Tetragonal Cs2CoH4 from first principles

This crystal was derived from Cs2NiH4 (I4/mmm; itself a constructed crystal) by replacing Ni by Co.

How was it computed?
Structure relaxed by PBEsol in the program VASP. Also run on that structure: the hybrid HSE06 (VASP). Relaxed separately: the machine-learned potential SevenNet-0.

Computing times, on virtual CPUs of a shared Intel Xeon server
Method | k-points | One run
PBEsol (VASP) | 9×9×9 | not given
r2SCAN (GPAW) | 9×9×9 | 3.7 min on 8 CPUs
HSE06 (VASP) | 8×8×8 | not given
SevenNet-0 | n/a | under 1 s on 1 CPU
One run is the wall time to compute the 7-atom cell from scratch, at fixed geometry with those k-points, plus any analysis of its bands, orbitals and charges, which differs between methods. HSE06 (VASP) takes its exact exchange from every second k-point along each axis.

Bulk Cs2CoH4 was computed with parallel spins. At its relaxed geometry under PBEsol, one antiparallel start ends within 15 meV per magnetic atom, so the true order is left open.

Where are the atoms?
The crystal is tetragonal (I4/mmm). Its primitive cell in extended XYZ format, in Å:
7
Lattice="-3.1318 3.1318 4.0313 3.1318 -3.1318 4.0313 3.1318 3.1318 -4.0313" pbc="T T T"
H 1.109 1.109 0
H 2.023 2.023 4.031
H 2.023 -2.023 4.031
H -2.023 2.023 4.031
Co 0 0 0
Cs 0 3.132 2.016
Cs 3.132 0 2.016

What is known of its stability?
At 0 K, SevenNet-0 finds it unstable, with imaginary vibration at the zone centre (down to 443i cm⁻¹).

What does the calculation predict?
Property | Method and value
Band gap (eV) | PBEsol gives 0.31, HSE06 gives 2.79
Formation energy (eV/atom) | PBEsol gives −0.046, SevenNet-0 gives −0.077
Spin moment per atom (μB) | PBEsol gives 0.14, HSE06 gives 0.14
Volume per atom (Å³) | PBEsol gives 22.59, SevenNet-0 gives 20.80

In PBEsol the valence edge is mainly Co d; the conduction edge is mainly Co d. OFR2 in the program VASP has no result, as it failed a test of convergence. PBEsol+DMFT in the program w2dynamics has no result, as its Monte Carlo chains stayed in different states.